Relaxed structures: P212121 BaSiO3(001) on P63/mmc MoTe2(0001)

4 cells of BaSiO3(001) on 9 of MoTe2(0001), with [010] along [11-20]; the film is strained by +0.8% and −4.6% in the plane and +2.1% along its normal. The learned potential PET-MAD placed the film on the substrate, for up to three pairs of terminations. DFT then relaxed up to 6 Å on each side of the interface, with the rest of the substrate held and the rest of the film rigid, and the same atoms of each slab alone.

The interface (24 Ba, 36 Mo, 72 O, 24 Si and 72 Te atoms), relaxed in r2SCAN+rVV10:
228
Lattice="10.6375 0 0 -5.3187 9.2123 0 0 0 60.48" pbc="T T F"
Te 1.768 1.024 7.856
Te 5.314 1.024 7.856
Te 8.86 1.024 7.856
Te -0.005 4.094 7.856
Te 3.541 4.094 7.856
Te 7.087 4.094 7.856
Te -1.778 7.165 7.856
Te 1.768 7.165 7.856
Te 5.314 7.165 7.856
Mo -0.007 2.048 9.646
Mo 3.539 2.048 9.646
Mo 7.085 2.048 9.646
Mo -1.78 5.119 9.646
Mo 1.766 5.119 9.646
Mo 5.312 5.119 9.646
Mo -3.553 8.19 9.646
Mo -0.007 8.19 9.646
Mo 3.539 8.19 9.646
Te 1.767 1.024 11.439
Te 5.313 1.024 11.439
Te 8.859 1.024 11.439
Te -0.006 4.094 11.439
Te 3.54 4.094 11.439
Te 7.086 4.094 11.439
Te -1.779 7.165 11.439
Te 1.767 7.165 11.439
Te 5.313 7.165 11.439
Te 0 2.047 14.917
Te 3.546 2.047 14.917
Te 7.092 2.047 14.917
Te -1.773 5.118 14.917
Te 1.773 5.118 14.917
Te 5.319 5.118 14.917
Te -3.546 8.189 14.917
Te 0 8.189 14.917
Te 3.546 8.189 14.917
Mo 1.773 1.024 16.713
Mo 5.319 1.024 16.713
Mo 8.865 1.024 16.713
Mo 0 4.094 16.713
Mo 3.546 4.094 16.713
Mo 7.092 4.094 16.713
Mo -1.773 7.165 16.713
Mo 1.773 7.165 16.713
Mo 5.319 7.165 16.713
Te 0 2.047 18.508
Te 3.546 2.047 18.508
Te 7.092 2.047 18.508
Te -1.773 5.118 18.508
Te 1.773 5.118 18.508
Te 5.319 5.118 18.508
Te -3.546 8.189 18.508
Te 0 8.189 18.508
Te 3.546 8.189 18.508
Te 1.773 1.024 22.037
Te 5.319 1.024 22.037
Te 8.865 1.024 22.037
Te 0 4.094 22.037
Te 3.546 4.094 22.037
Te 7.092 4.094 22.037
Te -1.773 7.165 22.037
Te 1.773 7.165 22.037
Te 5.319 7.165 22.037
Mo 0 2.047 23.832
Mo 3.546 2.047 23.832
Mo 7.092 2.047 23.832
Mo -1.773 5.118 23.832
Mo 1.773 5.118 23.832
Mo 5.319 5.118 23.832
Mo -3.546 8.189 23.832
Mo 0 8.189 23.832
Mo 3.546 8.189 23.832
Te 1.773 1.024 25.628
Te 5.319 1.024 25.628
Te 8.865 1.024 25.628
Te 0 4.094 25.628
Te 3.546 4.094 25.628
Te 7.092 4.094 25.628
Te -1.773 7.165 25.628
Te 1.773 7.165 25.628
Te 5.319 7.165 25.628
Te 0 2.018 29.085
Te 3.546 2.03 29.113
Te 7.091 2.022 29.086
Te -1.771 5.091 29.121
Te 1.773 5.091 29.104
Te 5.317 5.091 29.107
Te -3.547 8.158 29.092
Te 0.001 8.171 29.096
Te 3.545 8.15 29.117
Mo 1.759 0.984 30.883
Mo 5.336 1.002 30.892
Mo 8.862 1.009 30.88
Mo 0.02 4.045 30.897
Mo 7.075 4.045 30.898
Mo 3.543 4.083 30.907
Mo 1.75 7.133 30.902
Mo 5.34 7.133 30.907
Mo -1.771 7.171 30.893
Te -1.772 5.095 32.635
Te 0.001 2.001 32.69
Te 3.537 2.015 32.673
Te 7.098 2.01 32.709
Te 1.76 5.093 32.703
Te 5.331 5.093 32.698
Te -3.543 8.17 32.71
Te -0.001 8.183 32.698
Te 3.543 8.157 32.663
O 5.247 2.64 35.729
O 5.239 7.258 35.741
O -0.087 2.688 35.81
O -0.105 7.196 35.789
Ba 3.645 0.263 36.11
Ba 8.973 0.285 36.127
Ba 3.649 4.872 36.105
Ba -1.665 4.882 36.21
O 2.495 7.26 36.749
O 2.508 2.644 36.783
O 7.812 2.641 36.787
O -2.829 7.27 36.787
Si 6.248 2.342 36.918
Si 0.944 6.937 36.944
Si 6.247 6.96 36.923
Si 0.946 2.359 36.961
O 0.87 0.715 37.325
O 6.179 0.703 37.305
O 6.193 5.318 37.308
O 0.905 5.306 37.364
O 0.483 3.006 38.446
O 5.754 3.008 38.384
O 0.474 7.613 38.412
O 5.752 7.616 38.394
Si 5.668 0.029 38.743
Si 5.662 4.636 38.734
Si 0.349 0.031 38.753
Si 0.386 4.633 38.797
O 4.102 0.324 38.882
O 9.426 0.348 38.906
O 4.101 4.95 38.874
O -1.175 4.946 38.964
Ba 2.991 2.566 39.642
Ba 8.277 2.575 39.65
Ba -2.36 7.184 39.647
Ba 2.979 7.18 39.639
O 1.305 0.327 39.996
O 6.609 0.361 39.988
O 1.346 4.944 40.03
O 6.61 4.942 39.981
O -1.302 2.73 42.058
O 4.017 2.73 42.058
O -1.302 7.337 42.058
O 4.017 7.337 42.058
Ba 0.34 0.441 42.414
Ba 5.658 0.441 42.414
Ba 0.34 5.047 42.414
Ba 5.658 5.047 42.414
O 1.504 2.664 43.059
O 6.823 2.664 43.059
O -3.815 7.27 43.059
O 1.504 7.27 43.059
Si 3.041 2.997 43.288
Si 8.36 2.997 43.288
Si -2.278 7.603 43.288
Si 3.041 7.603 43.288
O 3.099 0.012 43.685
O 8.418 0.012 43.685
O -2.22 4.618 43.685
O 3.099 4.618 43.685
O 3.535 2.317 44.728
O 8.854 2.317 44.728
O -1.783 6.923 44.728
O 3.535 6.923 44.728
Si 3.608 0.695 45.119
Si 8.927 0.695 45.119
Si -1.71 5.301 45.119
Si 3.608 5.301 45.119
O -0.165 0.39 45.332
O 5.154 0.39 45.332
O -0.165 4.996 45.332
O 5.154 4.996 45.332
Ba 0.99 2.758 46.003
Ba 6.309 2.758 46.003
Ba 0.99 7.364 46.003
Ba 6.309 7.364 46.003
O 2.648 0.4 46.354
O 7.966 0.4 46.354
O -2.671 5.006 46.354
O 2.648 5.006 46.354
O 0.02 2.672 48.414
O 5.339 2.672 48.414
O 0.02 7.278 48.414
O 5.339 7.278 48.414
Ba 3.652 0.292 48.784
Ba 8.971 0.292 48.784
Ba -1.666 4.898 48.784
Ba 3.652 4.898 48.784
O 2.518 2.664 49.536
O 7.837 2.664 49.536
O -2.8 7.27 49.536
O 2.518 7.27 49.536
Si 0.953 2.356 49.667
Si 6.272 2.356 49.667
Si 0.953 6.962 49.667
Si 6.272 6.962 49.667
O 0.847 0.729 50.009
O 6.165 0.729 50.009
O 0.847 5.335 50.009
O 6.165 5.335 50.009
O 0.423 3.034 51.095
O 5.742 3.034 51.095
O 0.423 7.64 51.095
O 5.742 7.64 51.095
Si 0.383 0.067 51.491
Si 5.702 0.067 51.491
Si 0.383 4.673 51.491
Si 5.702 4.673 51.491
O 4.148 0.375 51.682
O 9.467 0.375 51.682
O -1.17 4.981 51.682
O 4.148 4.981 51.682
Ba 2.961 2.591 52.317
Ba 8.28 2.591 52.317
Ba -2.357 7.197 52.317
Ba 2.961 7.197 52.317
O 1.427 0.355 52.641
O 6.745 0.355 52.641
O 1.427 4.962 52.641
O 6.745 4.962 52.641

The strained slab of P212121 BaSiO3(001) alone (24 Ba, 72 O and 24 Si atoms), relaxed in r2SCAN+rVV10:
120
Lattice="10.6375 0 0 -5.3187 9.2123 0 0 0 30.24" pbc="T T F"
O -0.098 2.627 6.68
O 5.221 2.627 6.68
O -0.098 7.233 6.679
O 5.221 7.234 6.68
Ba 3.666 0.261 7.025
Ba 8.985 0.261 7.026
Ba -1.653 4.867 7.025
Ba 3.666 4.867 7.026
O 2.493 2.645 7.663
O 7.812 2.645 7.664
O -2.825 7.251 7.664
O 2.493 7.25 7.664
Si 0.936 2.337 7.839
Si 6.255 2.337 7.839
Si 0.936 6.943 7.839
Si 6.255 6.944 7.84
O 0.887 0.697 8.23
O 6.206 0.697 8.229
O 0.886 5.303 8.229
O 6.206 5.303 8.23
O 0.467 2.996 9.317
O 5.785 2.996 9.317
O 0.466 7.603 9.317
O 5.786 7.603 9.318
Si 0.357 0.019 9.658
Si 5.676 0.019 9.658
Si 0.357 4.625 9.658
Si 5.676 4.625 9.658
O 4.109 0.325 9.784
O 9.428 0.324 9.784
O -1.21 4.93 9.784
O 4.109 4.931 9.784
Ba 2.972 2.558 10.547
Ba 8.29 2.558 10.548
Ba -2.346 7.164 10.547
Ba 2.972 7.164 10.547
O 1.296 0.336 10.908
O 6.614 0.336 10.907
O 1.296 4.942 10.907
O 6.614 4.942 10.908
O -1.318 2.707 12.969
O 4.001 2.707 12.969
O -1.318 7.313 12.969
O 4.001 7.313 12.969
Ba 0.323 0.417 13.325
Ba 5.642 0.417 13.325
Ba 0.323 5.023 13.325
Ba 5.642 5.023 13.325
O 1.488 2.64 13.97
O 6.806 2.64 13.97
O -3.831 7.246 13.97
O 1.488 7.246 13.97
Si 3.024 2.973 14.199
Si 8.343 2.973 14.199
Si -2.294 7.579 14.199
Si 3.024 7.579 14.199
O -2.236 4.594 14.596
O 3.083 4.594 14.596
O -2.236 9.2 14.596
O 3.083 9.2 14.596
O 3.519 2.293 15.639
O 8.838 2.293 15.639
O -1.8 6.899 15.639
O 3.519 6.899 15.639
Si 3.592 0.671 16.03
Si 8.911 0.671 16.03
Si -1.727 5.277 16.03
Si 3.592 5.277 16.03
O -0.181 0.366 16.243
O 5.137 0.366 16.243
O -0.181 4.973 16.243
O 5.137 4.973 16.243
Ba 0.974 2.734 16.914
Ba 6.293 2.734 16.914
Ba 0.974 7.34 16.914
Ba 6.293 7.34 16.914
O 2.631 0.376 17.265
O 7.95 0.376 17.265
O -2.688 4.982 17.265
O 2.631 4.982 17.265
O 0.004 2.648 19.325
O 5.322 2.648 19.325
O 0.004 7.254 19.325
O 5.322 7.254 19.325
Ba 3.636 0.268 19.695
Ba 8.955 0.268 19.695
Ba -1.683 4.874 19.695
Ba 3.636 4.874 19.695
O 2.502 2.64 20.447
O 7.821 2.64 20.447
O -2.817 7.246 20.447
O 2.502 7.246 20.447
Si 0.936 2.332 20.578
Si 6.255 2.332 20.578
Si 0.936 6.938 20.578
Si 6.255 6.938 20.578
O 0.83 0.705 20.92
O 6.149 0.705 20.92
O 0.83 5.311 20.92
O 6.149 5.311 20.92
O 0.407 3.01 22.006
O 5.726 3.01 22.006
O 0.407 7.616 22.006
O 5.726 7.616 22.006
Si 0.366 0.043 22.402
Si 5.685 0.043 22.402
Si 0.366 4.649 22.402
Si 5.685 4.649 22.402
O 4.132 0.351 22.593
O 9.45 0.351 22.593
O -1.187 4.957 22.593
O 4.132 4.957 22.593
Ba 2.945 2.567 23.228
Ba 8.264 2.567 23.228
Ba -2.374 7.174 23.228
Ba 2.945 7.174 23.228
O 1.41 0.332 23.552
O 6.729 0.332 23.552
O 1.41 4.938 23.552
O 6.729 4.938 23.552
